Relaxed structures: Nb(110) on ZrO2(111) (baddeleyite structure)

The metal film is strained to fit the substrate, and the learned potential PET-MAD placed it. DFT then relaxed the substrate's upper half and the film's two nearest planes, with the rest of the film rigid.

The substrate's slab alone (48 O and 24 Zr atoms), relaxed in r2SCAN+rVV10:
72
Lattice="7.3281 0 0 1.0405 13.4869 0 0 0 27.6655" pbc="T T F"
O 3.321 3.567 5.5
O 7.505 10.31 5.5
O 6.253 2.902 5.769
O 1.007 5.459 5.839
O 3.109 9.646 5.769
O 5.191 12.203 5.839
O 4.826 6.27 6.024
O 1.682 13.013 6.024
Zr 2.987 5.273 6.437
Zr 7.171 12.016 6.437
Zr 6.577 4.881 6.503
Zr 3.433 11.625 6.503
Zr 4.346 2.312 6.693
Zr 1.203 9.055 6.693
Zr 0.361 1.599 6.773
Zr 4.545 8.342 6.773
O 5.783 0.697 7.093
O 2.639 7.441 7.093
O 2.43 1.574 7.156
O 6.615 8.318 7.156
O 4.626 4.117 7.619
O 1.482 10.86 7.619
O 0.308 3.471 7.751
O 4.493 10.215 7.751
O 6.794 5.826 8.326
O 3.65 12.57 8.326
O 2.45 5.175 8.499
O 6.635 11.918 8.499
O 0.43 0.945 8.73
O 4.614 7.689 8.73
O 4.364 1.859 8.908
O 1.22 8.602 8.908
Zr 2.452 0.881 9.282
Zr 6.636 7.625 9.282
Zr 5.877 0.402 9.359
Zr 2.733 7.146 9.359
Zr 0.571 4.445 9.516
Zr 4.755 11.188 9.516
Zr 3.999 3.961 9.652
Zr 0.855 10.705 9.652
O 2.142 2.976 9.977
O 6.327 9.719 9.977
O 6.029 3.893 10.163
O 2.886 10.636 10.163
O 0.856 6.41 10.381
O 5.041 13.154 10.381
O 3.842 5.771 10.563
O 8.027 12.514 10.563
O 6.141 1.373 11.14
O 2.998 8.116 11.14
O 1.826 0.728 11.265
O 6.01 7.471 11.265
O 4.034 3.286 11.754
O 0.686 4.139 11.779
O 0.89 10.03 11.754
O 4.871 10.882 11.779
Zr 6.111 3.243 12.12
Zr 2.967 9.987 12.12
Zr 2.118 2.526 12.192
Zr 6.302 9.27 12.192
Zr 7.66 6.31 12.443
Zr 4.063 6.711 12.382
Zr 4.516 13.054 12.443
Zr 8.247 13.454 12.382
O 5.83 5.314 12.862
O 2.686 12.057 12.862
O 2.309 6.122 13.049
O 6.493 12.865 13.049
O 0.211 1.943 13.122
O 4.396 8.687 13.122
O 3.146 1.273 13.381
O 7.33 8.016 13.381

The strained film alone (52 Nb atoms), relaxed in r2SCAN+rVV10:
52
Lattice="7.3281 0 0 1.0405 13.4869 0 0 0 27.6655" pbc="T T F"
Nb 6.367 0.559 15.656
Nb 3.628 1.597 15.656
Nb 0.89 2.634 15.656
Nb 5.479 3.672 15.656
Nb 2.741 4.709 15.656
Nb 7.331 5.747 15.656
Nb 4.592 6.784 15.656
Nb 1.854 7.822 15.656
Nb 6.443 8.859 15.656
Nb 3.705 9.896 15.656
Nb 0.966 10.934 15.656
Nb 5.556 11.971 15.656
Nb 2.817 13.009 15.656
Nb 4.072 0.04 17.91
Nb 1.334 1.077 17.91
Nb 5.923 2.115 17.91
Nb 3.185 3.152 17.91
Nb 0.446 4.19 17.91
Nb 5.036 5.227 17.91
Nb 2.297 6.265 17.91
Nb 6.887 7.302 17.91
Nb 4.149 8.339 17.91
Nb 1.41 9.377 17.91
Nb 6 10.414 17.91
Nb 3.261 11.452 17.91
Nb 7.851 12.489 17.91
Nb 6.369 0.559 20.256
Nb 3.63 1.597 20.256
Nb 0.892 2.634 20.256
Nb 5.481 3.672 20.256
Nb 2.743 4.709 20.256
Nb 7.332 5.746 20.256
Nb 4.594 6.784 20.256
Nb 1.856 7.821 20.256
Nb 6.445 8.859 20.256
Nb 3.707 9.896 20.256
Nb 0.968 10.934 20.256
Nb 5.558 11.971 20.256
Nb 2.819 13.009 20.256
Nb 4.074 0.04 22.587
Nb 1.335 1.078 22.587
Nb 5.925 2.115 22.587
Nb 3.187 3.153 22.587
Nb 0.448 4.19 22.587
Nb 5.038 5.228 22.587
Nb 2.299 6.265 22.587
Nb 6.889 7.303 22.587
Nb 4.15 8.34 22.587
Nb 1.412 9.377 22.587
Nb 6.002 10.415 22.587
Nb 3.263 11.452 22.587
Nb 7.853 12.49 22.587
